Relaxed structures: amorphous SiO2/HfO2 with an oxide layer of 75% Ti and 25% Sc

Each slab has the added oxide between SiO2 below and HfO2 above. Learned potentials melted, quenched and relaxed it. DFT then relaxed only its middle, for up to 12 steps.

A slab (Hf24O111Sc2Si24Ti6), relaxed in r2SCAN:
167
Lattice="10.5 0 0 0 10.5 0 0 0 29" pbc="T T F"
O 4.05 3.231 5.301
O 6.595 4.036 5.374
O 1.349 4.02 5.554
O 7.47 6.649 5.564
O 6.12 1.372 5.711
O 5.039 7.69 5.719
O 3.249 5.728 5.784
Si 5.555 2.891 5.886
O 6.96 9.418 5.921
Si 2.902 4.169 6.034
O 9.084 4.483 5.972
Si 7.578 5.099 6.138
Si 6.583 7.89 6.2
O 8.576 0.774 6.392
Si 0.034 3.964 6.538
Si 3.808 7.034 6.548
Si 7.029 0.372 6.647
O 2.605 8.134 6.658
O 0.008 2.388 6.926
O 0.534 10.145 6.89
Si 9.966 0.881 7.202
O 5.448 2.96 7.492
Si 1.488 8.949 7.544
O 2.979 3.756 7.625
O 0.316 5.029 7.73
O 6.995 5.216 7.673
O 6.71 7.757 7.825
O 4.504 6.445 7.922
O 0.514 7.755 8.1
O 6.599 0.377 8.271
Si 4.164 3.02 8.449
Si 6.077 6.374 8.392
O 2.411 9.719 8.629
O 9.461 0.794 8.732
Si 0.559 6.25 8.74
O 3.743 1.508 8.858
O 1.279 1.612 9.248
Si 2.545 0.616 9.46
O 1.895 6.106 9.627
O 9.734 6.29 9.677
Si 6.598 1.045 9.755
O 4.412 3.852 9.795
Si 10.317 1.504 9.923
O 6.646 2.685 9.872
O 6.194 5.663 9.904
O 9.774 2.955 10.393
Si 5.892 4.09 10.408
O 5.408 0.275 10.62
O 7.901 0.613 10.665
O 2.558 0.291 11.052
Si 2.1 6.25 11.241
O 0.004 0.694 11.323
Si 9.607 6.337 11.274
O 2.921 7.625 11.586
O 8.777 4.986 11.662
O 2.859 4.989 11.84
O 8.841 7.64 11.778
Si 9.453 3.539 11.878
O 0.604 6.408 11.893
O 5.899 3.944 12.032
O 6.659 8.897 12.111
Si 5.613 10.13 12.101
Si 1.395 0.468 12.195
Si 8.038 0.824 12.251
O 8.423 2.387 12.584
Si 8.077 8.571 12.825
O 4.321 9.506 12.822
O 6.463 0.873 12.893
O 0.129 3.746 12.905
Si 3.817 7.923 12.916
O 8.745 10.081 12.977
Sc 4.301 4.901 13.099
O 4.889 6.766 13.137
O 1.105 9.62 13.056
O 1.729 1.657 13.204
Ti 6.685 3.039 13.822
O 7.681 4.486 14.105
O 2.866 7.871 14.255
O 8.059 7.861 14.266
Hf 1.258 3.205 14.434
O 5.055 3.343 14.418
O 2.835 4.613 14.627
Ti 1.361 8.729 14.594
O 10.008 2.374 15.372
O 0.201 7.463 15.38
O 2.714 2.303 15.58
O 7.42 2.416 15.632
Hf 8.799 4.162 15.738
O 8.902 9.793 15.72
O 0.274 4.765 15.751
Ti 8.873 7.839 15.922
O 1.846 9.93 15.877
Ti 3.961 3.94 16.015
Ti 9.026 0.968 16.219
Ti 3.293 0.707 16.284
O 8.276 6.11 16.338
O 5.534 4.877 16.462
O 4.904 10.472 16.52
Hf 1.054 6.088 17.082
O 4.443 2.567 17.255
O 2.767 4.865 17.393
O 10.263 0.624 17.555
O 7.79 0.957 17.699
O 8.07 4.017 17.684
O 7.375 8.04 17.673
O 10.062 7.99 17.672
Hf 6.626 5.901 17.838
O 2.173 7.803 17.77
O 2.486 0.629 17.916
Hf 6.41 2.638 17.886
Sc 6.274 9.866 18.028
Hf 1.057 9.567 18.097
O 0.031 5.413 18.561
O 4.953 6.653 18.577
O 5.647 1.179 19.01
O 5.696 4.226 18.987
Hf 3.693 4.394 19.227
O 4.768 9.365 19.166
Hf 3.531 7.777 19.311
Hf 8.784 8.045 19.262
Hf 3.784 0.752 19.431
Hf 9.138 0.935 19.359
O 10.299 2.549 19.45
Hf 9.217 4.151 19.429
O 7.911 6.116 19.632
O 10.195 9.613 19.607
O 2.931 2.633 19.8
O 7.754 2.57 19.806
O 2.346 9.56 19.826
O 7.654 9.653 19.768
O 2.624 6.005 19.891
O 3.693 0.837 21.476
O 8.941 0.838 21.469
O 3.69 4.334 21.476
O 8.939 4.335 21.471
O 3.688 7.832 21.47
O 8.937 7.833 21.464
O 1.163 0.837 21.669
O 6.41 0.833 21.666
O 1.16 4.335 21.67
O 6.409 4.332 21.669
O 1.156 7.835 21.659
O 6.407 7.834 21.659
Hf 7.524 6.084 21.948
Hf 7.524 9.583 21.946
Hf 2.276 2.586 21.96
Hf 7.525 2.584 21.953
Hf 2.273 6.086 21.954
Hf 2.274 9.584 21.951
Hf 4.938 0.831 23.061
Hf 10.187 0.833 23.057
Hf 4.937 4.333 23.061
Hf 10.185 4.334 23.059
Hf 4.937 7.832 23.054
Hf 10.185 7.834 23.051
O 3.639 2.587 23.44
O 8.888 2.586 23.431
O 3.638 6.087 23.431
O 8.886 6.089 23.427
O 3.64 9.582 23.426
O 8.889 9.585 23.421
O 0.83 2.585 23.484
O 6.082 2.581 23.48
O 0.829 6.087 23.478
O 6.082 6.085 23.476
O 0.831 9.581 23.476
O 6.083 9.58 23.476

A slab (Hf24O111Sc2Si24Ti6), relaxed in r2SCAN:
167
Lattice="10.5 0 0 0 10.5 0 0 0 29" pbc="T T F"
O 5.556 5.339 5.367
O 2.915 6.08 5.394
O 3.831 10.454 5.406
O 4.749 7.971 5.487
O 6.627 9.704 5.51
O 1.243 9.675 5.641
O 7.293 3.114 5.919
Si 4.431 6.442 5.872
O 9.223 9.119 5.909
Si 5.069 9.499 5.946
O 1.045 4.351 6.028
O 0.517 7.113 6.026
Si 2.395 0.167 6.204
O 1.891 1.73 6.259
O 9.864 2.401 6.33
Si 1.555 5.878 6.283
Si 6.113 4.17 6.365
Si 0.204 8.68 6.418
Si 7.862 9.688 6.587
Si 0.844 2.901 6.764
O 4.822 3.277 6.838
Si 8.362 2.306 6.896
O 8.015 0.734 7.075
O 4.457 6.346 7.486
O 5.171 9.845 7.545
O 6.718 4.893 7.704
O 2.683 10.059 7.691
O 7.599 8.615 7.802
O 1.917 5.953 7.864
O 0.293 8.938 8.024
Si 4.509 2.993 8.417
O 8.348 3.036 8.367
O 0.941 3.118 8.377
Si 3.371 5.82 8.549
Si 4.021 10.445 8.527
O 3.85 1.557 8.616
Si 7.117 3.914 8.948
O 3.652 4.265 8.967
O 5.872 2.951 9.281
Si 7.584 8.558 9.406
Si 10.467 8.507 9.55
O 8.999 7.858 9.767
O 3.359 6.655 9.919
O 7.633 10.105 9.941
Si 1.006 3.461 10.015
O 4.256 9.919 10.002
O 6.332 7.791 10.063
O 0.997 7.526 10.234
O 7.721 4.552 10.286
O 1.424 4.968 10.402
O 0.013 9.893 10.406
O 2.072 2.478 10.801
O 10.057 3.32 10.759
Si 2.008 6.42 10.819
O 7.857 2.029 11.075
Si 8.532 3.5 11.249
Si 7.529 0.493 11.266
Si 5.868 7.4 11.591
Si 4.593 10.103 11.573
O 5.317 5.933 11.804
O 6.037 0.307 11.86
Si 10.423 10.12 11.99
O 4.752 8.562 12.102
O 3.33 0.458 12.175
Si 2.157 1.64 12.196
O 0.705 0.962 12.324
O 8.768 10.456 12.325
O 2.248 6.65 12.378
O 7.284 7.534 12.428
O 8.144 4.037 12.723
O 0.437 8.999 13.001
O 4.893 2.902 13.12
Sc 5.78 4.66 13.218
O 2.227 2.503 13.59
Sc 2.162 8.144 13.6
Si 7.552 7.366 14.027
Ti 8.489 0.076 14.348
O 9.788 2.265 14.31
O 8.787 6.288 14.403
Ti 3.807 3.037 14.523
O 7.758 8.912 14.491
O 6.225 6.63 14.605
O 7.167 1.146 14.686
Hf 8.774 3.884 14.668
O 4.351 4.78 14.696
O 3.456 9.258 14.764
O 6.748 4.034 15.081
O 0.041 4.577 15.349
O 1.223 7.556 15.301
O 9.755 0.098 15.598
O 4.484 1.475 15.627
Ti 10.31 6.428 15.646
Hf 0.847 2.395 15.656
O 1.715 0.563 15.777
O 2.518 3.478 16.095
O 9.44 8.064 16.114
Ti 3.446 10.37 16.085
Hf 6.441 2.197 16.228
Hf 5.766 5.528 16.276
Ti 0.404 9.334 16.281
O 8.363 2.963 16.584
O 5.29 3.647 17.246
O 4.008 6.061 17.188
O 7.168 6.47 17.294
O 2.07 9.171 17.33
O 4.582 9.417 17.417
O 10.128 6.136 17.496
O 0.269 2.38 17.587
Ti 3.324 3.952 17.841
O 10.098 9.479 17.912
O 6.787 1.361 18
Hf 3.445 7.747 18.019
Hf 8.588 7.746 17.95
O 3.114 2.297 18.349
Hf 8.745 2.516 18.554
O 7.412 9.092 18.657
O 1.854 4.474 18.84
O 1.835 7.437 19.207
Hf 5.652 9.647 19.192
Hf 5.583 2.696 19.305
Hf 0.442 5.798 19.298
Hf 1.228 2.293 19.37
O 7.32 3.552 19.358
Hf 0.908 9.311 19.36
O 1.866 0.456 19.572
O 9.914 4.048 19.648
O 4.526 8.011 19.63
O 9.737 1.113 19.679
O 4.351 4.188 19.669
O 9.726 7.588 19.7
O 4.809 0.82 19.792
O 0.48 2.484 21.38
O 5.73 2.484 21.378
O 0.482 5.984 21.382
O 5.731 5.985 21.38
O 0.484 9.479 21.385
O 5.732 9.482 21.381
O 3.204 2.492 21.574
O 8.453 2.483 21.572
O 3.202 5.994 21.576
O 8.454 5.987 21.576
O 3.204 9.489 21.575
O 8.456 9.483 21.575
Hf 4.319 0.74 21.861
Hf 9.569 0.734 21.863
Hf 4.319 4.242 21.862
Hf 9.569 4.235 21.863
Hf 4.321 7.741 21.864
Hf 9.573 7.735 21.867
Hf 1.733 2.49 22.964
Hf 6.981 2.483 22.962
Hf 1.733 5.99 22.968
Hf 6.984 5.984 22.965
Hf 1.736 9.488 22.969
Hf 6.985 9.483 22.965
O 0.438 0.74 23.337
O 5.686 0.738 23.337
O 0.437 4.24 23.338
O 5.687 4.238 23.336
O 0.442 7.735 23.343
O 5.692 7.736 23.338
O 2.879 0.741 23.387
O 8.129 0.734 23.387
O 2.88 4.242 23.388
O 8.129 4.232 23.386
O 2.885 7.742 23.395
O 8.134 7.736 23.393

A slab (Hf24O111Sc2Si24Ti6), relaxed in r2SCAN:
167
Lattice="10.5 0 0 0 10.5 0 0 0 29" pbc="T T F"
O 7.792 6.409 5.371
O 9.318 0.576 5.485
O 6.5 4.325 5.524
O 5.131 6.697 5.479
O 0.735 9.336 5.509
O 4.4 3.028 5.561
O 9.634 3.344 5.655
O 1.735 3.892 5.747
O 7.236 1.981 5.81
O 2.828 7.731 5.768
Si 6.416 5.857 5.946
O 10.344 5.91 5.862
Si 8.843 1.992 6.145
Si 5.953 2.95 6.126
O 9.013 8.357 6.125
Si 9.833 9.723 6.221
Si 0.259 4.372 6.266
Si 9.035 6.769 6.327
Si 2.049 9.017 6.366
Si 3.193 3.701 6.475
O 2.794 10.474 6.474
Si 3.943 6.858 6.582
O 3.531 5.275 6.956
O 3.059 2.506 7.597
O 6.294 5.914 7.575
O 9.304 1.963 7.714
O 5.747 2.725 7.715
Si 2.815 0.906 7.826
O 4.352 7.884 7.818
O 1.593 8.544 7.849
O 9.842 10.011 7.821
O 0.318 4.396 7.893
O 8.743 6.346 7.899
Si 10.226 0.905 8.548
O 1.346 0.961 8.517
O 3.918 0.04 8.712
Si 7.461 5.685 8.677
O 7.516 4.09 8.994
Si 4.285 8.964 9.04
Si 6.254 3.076 9.192
O 1.493 6.327 9.218
Si 1.088 4.779 9.303
Si 1.634 7.923 9.35
O 5.783 8.938 9.643
O 6.954 1.753 9.791
O 2.45 4.047 9.831
O 9.596 0.974 10.038
O 7.07 6.553 9.968
O 3.075 8.386 9.978
O 5.067 3.673 10.112
O 0.433 8.419 10.274
O 10.468 4.438 10.437
Si 6.918 8.104 10.443
O 8.367 8.813 10.369
Si 8.214 1.454 10.733
Si 3.614 3.622 10.903
O 3.38 2.07 11.319
Si 9.689 8.524 11.307
O 8.642 2.817 11.575
Si 10.189 3.493 11.705
O 7.67 0.426 11.826
O 9.287 7.082 12.018
O 6.402 8.024 11.953
O 0.718 2.354 12.068
O 3.644 4.468 12.295
O 5.067 0.471 12.373
O 10.084 9.599 12.418
Si 3.647 1.197 12.651
Si 6.554 0.601 12.977
O 9.776 4.403 13.008
O 2.482 0.211 13.122
Sc 0.523 0.657 13.145
Ti 8.829 6.048 13.428
Si 6.149 8.38 13.481
O 6.75 2.06 13.642
Ti 8.248 3.101 13.755
O 4.571 8.326 13.764
O 3.821 2.16 14.016
O 7.513 4.784 13.976
O 6.75 9.828 13.954
O 9.452 1.658 14.086
Hf 3.692 4.385 14.336
O 7.124 7.291 14.271
O 9.936 6.569 14.694
O 3.384 6.18 15.095
O 1.009 1.05 15.359
Hf 3.595 8.075 15.443
O 2.228 3.668 15.507
O 5.272 4.012 15.477
Hf 2.854 1.51 15.706
O 8.467 3.182 15.667
Ti 9.834 1.776 15.966
O 1.567 8.374 15.992
Ti 0.008 7.412 16.212
Ti 7.161 7.392 16.155
O 5.534 8.32 16.193
Ti 6.868 4.01 16.305
O 8.762 8.278 16.311
O 3.428 10.144 16.391
O 9.188 0.449 16.866
O 7.192 5.745 16.921
O 0.32 5.961 17.233
Sc 1.621 4.112 17.417
O 3.111 2.421 17.503
O 0.115 2.796 17.477
O 6.81 2.958 17.712
O 3.57 7.765 17.712
O 0.037 8.422 18.033
Hf 2.003 9.242 18.021
O 7.04 8.015 18.076
Hf 5.226 9.164 18.099
Hf 8.61 9.423 18.225
O 6.675 0.044 18.283
O 1.314 0.447 18.712
O 1.973 5.469 19.041
O 3.752 10.238 18.96
O 5.326 5.553 19.23
Hf 3.359 1.647 19.329
Hf 7.107 1.782 19.292
Hf 10.425 1.808 19.313
O 8.897 5.62 19.285
Hf 0.059 6.689 19.274
Hf 7.124 6.46 19.393
Hf 3.631 6.557 19.405
O 8.911 0.426 19.481
O 5.2 2.391 19.802
O 1.712 2.796 19.836
O 8.737 2.894 19.84
O 1.878 8.049 19.76
O 5.215 8.092 19.826
O 8.809 8.089 19.841
O 0.016 1.611 21.465
O 3.513 1.613 21.465
O 7.014 1.613 21.466
O 0.016 6.863 21.457
O 3.517 6.864 21.457
O 7.018 6.864 21.458
O 0.016 4.138 21.655
O 3.513 4.138 21.652
O 7.015 4.14 21.654
O 0.015 9.39 21.654
O 3.521 9.392 21.654
O 7.019 9.393 21.651
Hf 1.764 3.021 21.947
Hf 5.263 3.024 21.944
Hf 8.764 3.024 21.946
Hf 1.768 8.275 21.937
Hf 5.269 8.275 21.938
Hf 8.766 8.275 21.94
Hf 0.016 0.358 23.048
Hf 3.518 0.359 23.047
Hf 7.018 0.359 23.048
Hf 0.017 5.611 23.042
Hf 3.515 5.612 23.04
Hf 7.016 5.612 23.042
O 1.764 1.652 23.423
O 5.261 1.656 23.42
O 8.768 1.654 23.42
O 1.764 6.904 23.41
O 5.266 6.907 23.412
O 8.769 6.905 23.414
O 1.766 4.462 23.472
O 5.264 4.466 23.466
O 8.765 4.464 23.469
O 1.769 9.71 23.467
O 5.271 9.712 23.469
O 8.764 9.71 23.472

A slab (Hf24O111Sc2Si24Ti6), relaxed in r2SCAN:
167
Lattice="10.5 0 0 0 10.5 0 0 0 29" pbc="T T F"
O 3.676 7.601 5.286
O 3.082 10.198 5.42
O 5.307 5.463 5.502
O 2.122 2.226 5.583
O 2.661 4.949 5.577
O 0.123 4.007 5.778
O 5.762 9.239 5.793
Si 3.829 6.07 5.883
O 0.396 0.261 6.011
O 7.866 4.524 6.035
O 7.292 7.121 6.027
Si 4.127 9.036 5.965
O 8.884 2.026 6.136
Si 1.704 3.715 6.139
O 8.358 9.813 6.09
Si 1.979 0.696 6.159
Si 6.698 5.622 6.382
Si 9.169 3.607 6.46
Si 7.172 8.71 6.459
Si 9.377 0.523 6.588
O 3.804 6.419 7.466
O 4.008 9.13 7.582
O 1.901 3.538 7.742
O 2.336 0.606 7.754
O 6.119 5.39 7.934
O 9.402 3.874 8.045
O 7.287 8.563 8.093
O 9.405 0.626 8.215
O 8.967 6.445 8.329
Si 3.455 10.267 8.577
Si 4.685 5.792 8.657
Si 9.754 5.168 8.95
O 0.86 5.498 9.003
Si 8.414 7.812 9.004
O 4.608 0.813 9.1
Si 2.03 4.317 9.163
O 3.613 4.694 9.263
O 9.643 8.811 9.338
Si 9.326 10.387 9.61
O 2.992 9.59 9.943
O 5.071 6.582 9.978
O 7.887 10.498 10.315
O 9.198 4.987 10.437
O 7.631 7.46 10.371
O 1.735 3.461 10.541
O 10.371 0.641 10.551
Si 4.892 1.277 10.636
O 5.911 2.517 10.944
O 3.518 1.734 11.347
O 3.06 7.395 11.313
Si 2.766 8.967 11.409
O 5.572 10.499 11.378
Si 4.456 6.602 11.475
O 1.24 9.315 11.703
Si 2.261 2.605 11.836
Si 7.151 10.419 11.755
Si 7.29 7.5 11.94
Si 0.441 0.181 11.98
Si 8.885 4.968 12.007
O 7.7 3.909 12.225
O 3.911 5.29 12.239
O 5.741 7.143 12.3
Si 6.711 2.674 12.373
O 1.254 1.498 12.472
O 7.49 9.015 12.486
O 7.492 1.254 12.625
O 8.304 6.402 12.606
O 3.625 9.413 12.706
O 10.227 4.555 12.782
O 9.877 10.27 13.085
O 2.51 3.462 13.237
Si 3.164 4.936 13.645
O 5.765 2.911 13.668
O 1.933 5.793 14.297
O 1.384 8.645 14.294
Ti 3.121 9.207 14.46
Ti 10.474 4.352 14.604
O 4.321 4.908 14.761
O 9.007 3.246 14.861
Ti 10.008 9.876 14.879
O 3.151 0.273 15.151
O 8.315 10.461 15.217
Ti 5.444 3.591 15.336
O 10.121 5.96 15.37
O 0.195 0.853 15.539
Ti 1.315 7.22 15.564
Ti 8.453 1.686 15.71
Sc 2.066 1.823 15.685
O 0.875 3.441 15.901
O 3.207 7.953 15.882
O 6.783 4.662 16.112
Sc 8.197 6.137 16.076
O 7.172 7.74 16.052
O 10.368 8.415 16.099
O 6.745 2.163 16.237
O 3.928 2.768 16.247
O 8.954 1.985 17.542
O 1.525 7.032 17.528
O 1.816 1.869 17.734
O 8.911 4.53 17.782
O 5.206 7.092 17.818
O 8.828 7.095 17.835
O 5.245 9.646 17.806
Hf 7.19 3.387 17.896
Hf 6.968 8.312 17.895
O 1.777 9.576 17.948
O 1.836 4.425 18.013
Hf 3.564 8.342 17.952
O 8.735 9.67 17.957
Hf 0.142 3.214 18.073
O 5.278 4.165 18.094
Hf 3.466 3.244 18.179
Hf 10.457 8.438 18.176
O 6.895 1.684 19.079
Hf 1.808 0.492 19.345
Hf 8.744 0.582 19.327
O 3.732 1.655 19.347
Hf 5.336 0.357 19.414
Hf 5.263 5.807 19.373
Hf 8.792 5.83 19.438
Hf 1.736 5.865 19.408
O 0.034 1.73 19.482
O 7.015 6.942 19.52
O 3.41 6.989 19.477
O 0.05 7.017 19.682
O 0.015 4.431 19.809
O 7.159 4.423 19.792
O 3.553 9.662 19.816
O 0.029 9.752 19.832
O 3.522 4.493 19.894
O 7.033 9.726 19.867
O 1.792 0.355 21.502
O 5.292 0.357 21.496
O 8.783 0.357 21.498
O 1.794 5.606 21.506
O 5.296 5.609 21.508
O 8.785 5.607 21.51
O 1.796 3.077 21.695
O 5.293 3.08 21.7
O 8.791 3.081 21.698
O 1.795 8.327 21.697
O 5.298 8.327 21.701
O 8.794 8.327 21.697
Hf 0.045 4.194 21.987
Hf 3.545 4.194 21.988
Hf 7.042 4.197 21.991
Hf 0.044 9.442 21.983
Hf 3.547 9.441 21.981
Hf 7.044 9.443 21.982
Hf 1.794 1.605 23.085
Hf 5.293 1.603 23.084
Hf 8.79 1.606 23.084
Hf 1.795 6.857 23.089
Hf 5.296 6.856 23.094
Hf 8.794 6.857 23.093
O 0.037 0.31 23.454
O 3.546 0.307 23.454
O 7.039 0.31 23.456
O 3.542 2.749 23.514
O 0.045 2.75 23.507
O 7.042 2.752 23.514
O 0.045 5.56 23.461
O 3.545 5.559 23.463
O 7.042 5.56 23.472
O 0.045 8.003 23.512
O 3.545 8.002 23.512
O 7.047 8.005 23.516

A slab (Hf24O111Sc2Si24Ti6), relaxed in r2SCAN:
167
Lattice="10.5 0 0 0 10.5 0 0 0 29" pbc="T T F"
O 2.317 4.683 5.284
O 10.159 4.002 5.446
O 4.77 3.497 5.477
O 4.715 6.122 5.554
O 7.372 3.883 5.836
Si 3.841 4.795 5.876
O 1.594 2.268 6.058
Si 1.159 3.825 6.072
O 6.919 7.622 6.088
O 6.469 1.469 6.309
O 2.811 0.039 6.43
Si 6.066 3.047 6.36
Si 8.874 3.632 6.398
O 8.157 9.908 6.431
Si 5.41 7.195 6.564
O 4.389 8.449 6.632
O 8.982 2.022 6.691
O 9.612 7.793 6.845
Si 7.846 0.887 6.987
Si 8.081 8.376 6.972
Si 2.26 1.358 7.206
Si 3.17 9.232 7.323
O 3.602 4.779 7.475
O 1.856 8.238 7.49
O 1.033 4.197 7.659
O 8.996 4.578 7.72
O 5.712 3.369 7.932
O 3.384 2.216 8.019
Si 0.318 7.854 7.965
O 5.585 6.609 8.079
O 1.217 0.791 8.309
Si 4.162 3.597 8.418
O 7.567 8.204 8.531
O 7.768 0.681 8.572
Si 10.361 4.846 8.573
O 0.245 6.421 8.739
O 3.718 9.927 8.7
O 10.392 9.069 8.942
Si 6.764 6.953 9.195
O 7.635 5.639 9.496
Si 0.518 10.443 9.49
O 5.606 0.715 9.593
O 7.544 2.992 9.613
Si 7.033 1.441 9.805
O 4.169 3.973 9.988
O 9.89 4.272 10.012
Si 4.385 10.297 10.106
Si 8.242 4.333 10.203
O 9.944 0.917 10.277
O 6.346 7.397 10.676
O 1.515 9.892 10.655
O 4.37 8.886 10.932
O 3.738 0.824 11.192
O 7.075 1.435 11.446
Si 4.19 4.514 11.53
O 4.342 6.124 11.563
Si 5.068 7.589 11.627
Si 10.258 1.324 11.814
O 1.193 2.07 11.799
O 7.954 4.378 11.8
O 7.749 9.546 11.901
O 2.734 4.229 12.203
Si 1.25 9.391 12.182
O 5.282 3.644 12.435
O 1.018 7.863 12.44
Ti 7.17 2.887 12.498
O 10.425 10.363 12.635
Si 3.623 0.535 12.77
O 9.219 2.123 12.753
Si 1.975 2.989 12.886
O 2.467 9.973 13.084
O 5.22 7.949 13.198
O 3.235 2.009 13.409
Ti 8.432 9.73 13.362
O 4.971 0.044 13.5
O 9.136 8.067 13.848
O 0.906 3.431 13.987
O 6.899 2.503 14.236
Sc 0.529 7.141 14.229
Si 5.431 9.157 14.282
Ti 4.874 3.048 14.533
O 7.014 9.296 14.643
Ti 9.986 2.36 14.693
O 8.933 0.633 14.979
O 2.122 6.292 15.026
O 5.335 4.582 15.168
O 1.044 8.918 15.253
O 6.795 6.634 15.35
Ti 8.256 7.585 15.42
O 3.314 3.203 15.622
O 9.603 6.263 15.561
O 4.6 9.022 15.675
O 5.299 1.696 15.838
O 0.579 1.472 15.855
O 9.025 3.221 15.862
Ti 10.403 10.127 16.017
Hf 7.408 1.757 16.263
Sc 2.736 7.992 16.288
Hf 2.733 4.944 16.419
O 9.212 8.763 16.67
O 4.002 6.545 16.774
Hf 5.864 5.643 16.877
O 1.031 4.163 17.182
O 6.714 0.143 17.401
O 6.613 3.234 17.45
Hf 9.945 5.467 17.415
Hf 4.291 2.355 17.476
O 1.072 6.94 17.451
O 7.836 5.558 17.644
O 2.408 1.794 17.733
O 6.23 7.572 17.747
O 0.666 10.27 17.679
O 4.21 4.312 17.803
Hf 5.194 9.347 17.832
O 8.893 1.324 17.851
Hf 0.321 2.283 17.903
O 3.198 9.111 17.941
Hf 0.079 8.4 18.499
O 4.423 0.687 18.739
O 9.533 3.797 18.683
O 9.553 6.672 19.016
Hf 2.415 0.244 19.152
Hf 7.738 0.264 19.236
Hf 7.6 3.842 19.189
Hf 7.596 7.295 19.254
O 8.855 9.076 19.335
O 6.332 9.165 19.65
O 0.946 1.723 19.691
O 6.844 2.042 19.763
O 6.599 5.534 19.766
O 1.304 9.113 19.813
O 2.474 0.296 21.384
O 7.726 0.289 21.392
O 2.472 3.798 21.388
O 7.723 3.795 21.392
O 2.468 7.305 21.386
O 7.72 7.294 21.39
O 5.2 0.296 21.585
O 10.449 0.297 21.579
O 5.199 3.796 21.586
O 10.447 3.798 21.58
O 5.195 7.296 21.583
O 10.444 7.299 21.58
Hf 1.065 2.047 21.869
Hf 6.315 2.046 21.878
Hf 1.061 5.55 21.871
Hf 6.312 5.548 21.876
Hf 1.064 9.048 21.868
Hf 6.313 9.046 21.876
Hf 3.727 0.295 22.97
Hf 8.982 0.293 22.972
Hf 3.728 3.795 22.973
Hf 8.979 3.795 22.973
Hf 3.724 7.298 22.971
Hf 8.977 7.296 22.972
O 2.436 2.049 23.341
O 7.689 2.048 23.347
O 7.686 5.548 23.346
O 2.432 5.552 23.342
O 7.686 9.045 23.349
O 2.435 9.053 23.342
O 4.876 2.046 23.398
O 10.128 2.045 23.393
O 4.873 5.547 23.398
O 10.126 5.547 23.395
O 4.875 9.044 23.398
O 10.128 9.047 23.395
